Relaxed surfaces of AlGaIn2P4 (I-42m)

Miller indices refer to the conventional cell with roughly a = 5.7 Å, c = 11.4 Å. A slab's termination, or an adsorbate's site, needn't be the most stable one. Unless it was free, the lattice is the bulk crystal's, which may come from another functional.

A (110) slab (3 Al, 3 Ga, 6 In and 12 P atoms), relaxed in r2SCAN with the first 8 atoms held:
24
Lattice="6.9746 0 0 -2.3671 6.5606 0 0 0 24.3612" pbc="T T F"
Ga 0 0 11.178
P 2.217 0.892 11.178
Al 2.304 3.28 11.178
P 4.521 4.172 11.178
In 3.487 0 13.183
P 5.909 0.748 13.183
In -1.184 3.28 13.183
P 1.238 4.029 13.183
P 2.296 0.84 6.928
P 4.597 4.116 6.928
Ga 2.6 3.072 7.604
Al -2.072 6.353 7.612
In 3.447 0.026 9.077
In 5.753 3.309 9.077
P 5.873 0.774 9.208
P 1.205 4.052 9.21
Al 6.948 0.019 15.236
P 2.199 0.905 15.205
Ga 2.276 3.3 15.234
P 4.503 4.185 15.205
In -0.881 3.07 16.785
In 1.42 6.347 16.785
P 6.042 0.655 17.326
P 1.378 3.93 17.338

A (102) slab (6 Al, 6 Ga, 12 In and 24 P atoms), relaxed in r2SCAN:
48
Lattice="5.6688 0 0 0 16.0889 0 0 0 24.5711" pbc="T T F"
P 1.349 5.956 6.967
P 1.341 14.009 6.963
P 1.582 2.166 7.158
P 1.597 10.199 7.153
In 0.284 8.123 7.648
In 0.285 0.081 7.655
Ga 0.315 4.027 7.746
Al 0.318 12.065 7.724
In 2.733 6.077 9.128
In 2.728 14.116 9.118
Al 2.746 2.051 9.218
P 4.158 3.975 9.207
Ga 2.745 10.093 9.226
P 4.161 12.015 9.191
P 4.143 0.127 9.389
P 4.152 8.173 9.397
P 1.322 1.982 11.162
P 1.321 10.026 11.172
Ga 5.587 0.041 11.321
In 5.582 4.099 11.33
P 1.366 6.181 11.315
Al 5.587 8.087 11.327
In 5.581 12.144 11.319
P 1.367 14.225 11.309
In 2.748 2.058 13.241
Ga 2.753 6.116 13.25
Al 2.753 14.159 13.244
P 4.201 8.021 13.262
In 2.747 10.102 13.252
P 4.2 16.065 13.256
P 4.157 4.175 13.409
P 4.155 12.22 13.399
P 1.309 6.03 15.182
P 1.318 14.073 15.174
Ga 5.58 12.153 15.345
In 5.567 0.08 15.444
P 1.323 2.182 15.364
Al 5.58 4.106 15.353
P 1.327 10.231 15.38
In 5.562 8.13 15.453
Ga 3.15 2.13 16.825
Al 3.153 10.181 16.847
In 3.12 6.076 16.917
In 3.119 14.123 16.923
P 4.417 3.991 17.414
P 4.432 12.047 17.418
P 4.183 0.201 17.604
P 4.175 8.237 17.609

A (100) slab (4 Al, 4 Ga, 8 In and 16 P atoms), relaxed in r2SCAN:
32
Lattice="5.6688 0 0 0 11.4153 0 0 0 25.6777" pbc="T T F"
P 0.786 7.79 7.246
P 5.013 9.512 7.227
In 1.95 1.97 8.538
In 2.91 8.663 8.458
Al 5.622 11.111 8.857
Ga 0.271 6.299 8.959
P 1.48 4.44 9.792
P 4.194 1.292 9.9
P 4.092 7.077 10.098
P 1.622 10.131 10.141
In 5.634 2.936 11.281
Al 2.744 5.684 11.424
In 0.016 8.599 11.433
Ga 2.938 0.073 11.526
P 1.407 1.364 12.794
P 4.202 4.414 12.77
P 1.427 7.072 12.884
P 4.301 10.122 12.908
In 2.818 2.892 14.245
Ga 5.565 5.781 14.152
Al 0.091 11.391 14.254
In 2.869 8.643 14.397
P 1.212 4.423 15.536
P 4.412 1.369 15.58
P 4.309 7 15.778
P 1.354 10.148 15.886
Ga 2.563 0.591 16.719
Al 2.881 5.403 16.821
In 0.885 7.678 17.14
In 5.593 2.955 17.22
P 2.048 2.083 18.431
P 3.49 3.804 18.451

A (211) slab (5 Al, 5 Ga, 10 In and 20 P atoms), relaxed in r2SCAN with the first 16 atoms held:
40
Lattice="6.9746 0 0 0.0634 10.626 0 0 0 26.3779" pbc="T T F"
P 3.605 1.589 10.882
In 1.184 2.282 11.165
P 2.281 8.288 11.447
Ga 0.063 9.114 11.783
P 1.301 4.627 12.12
In 5.854 5.32 12.402
P 6.888 0.7 12.684
Al 4.671 1.526 13.021
P 5.972 7.665 13.357
In 3.551 8.358 13.639
P 4.585 3.738 13.922
Ga 2.367 4.564 14.258
P 3.605 0.077 14.595
In 1.184 0.77 14.877
P 2.281 6.776 15.159
Al 0.063 7.602 15.496
P 3.307 2.132 7.227
P 2.5 0.055 7.557
In 1.513 3.737 7.881
P 1.539 6.202 8.231
Al 0.401 0.156 8.541
P 6.726 2.321 8.954
In 6.221 6.706 8.999
Ga 4.467 2.926 9.221
P 6.017 9.177 9.576
In 3.514 9.913 9.843
P 4.541 5.203 10.095
Al 2.338 6.084 10.5
P 1.272 3.119 15.788
In 5.79 3.676 16.213
P 6.876 9.84 16.382
Ga 4.541 0.057 16.816
P 5.968 6.087 16.968
In 3.631 6.907 17.498
Al 2.729 3.365 17.628
P 4.679 2.162 17.894
In 1.312 9.044 18.339
Ga 0.689 6.458 18.545
P 3.778 9.261 18.492
P 2.494 5.154 19.074
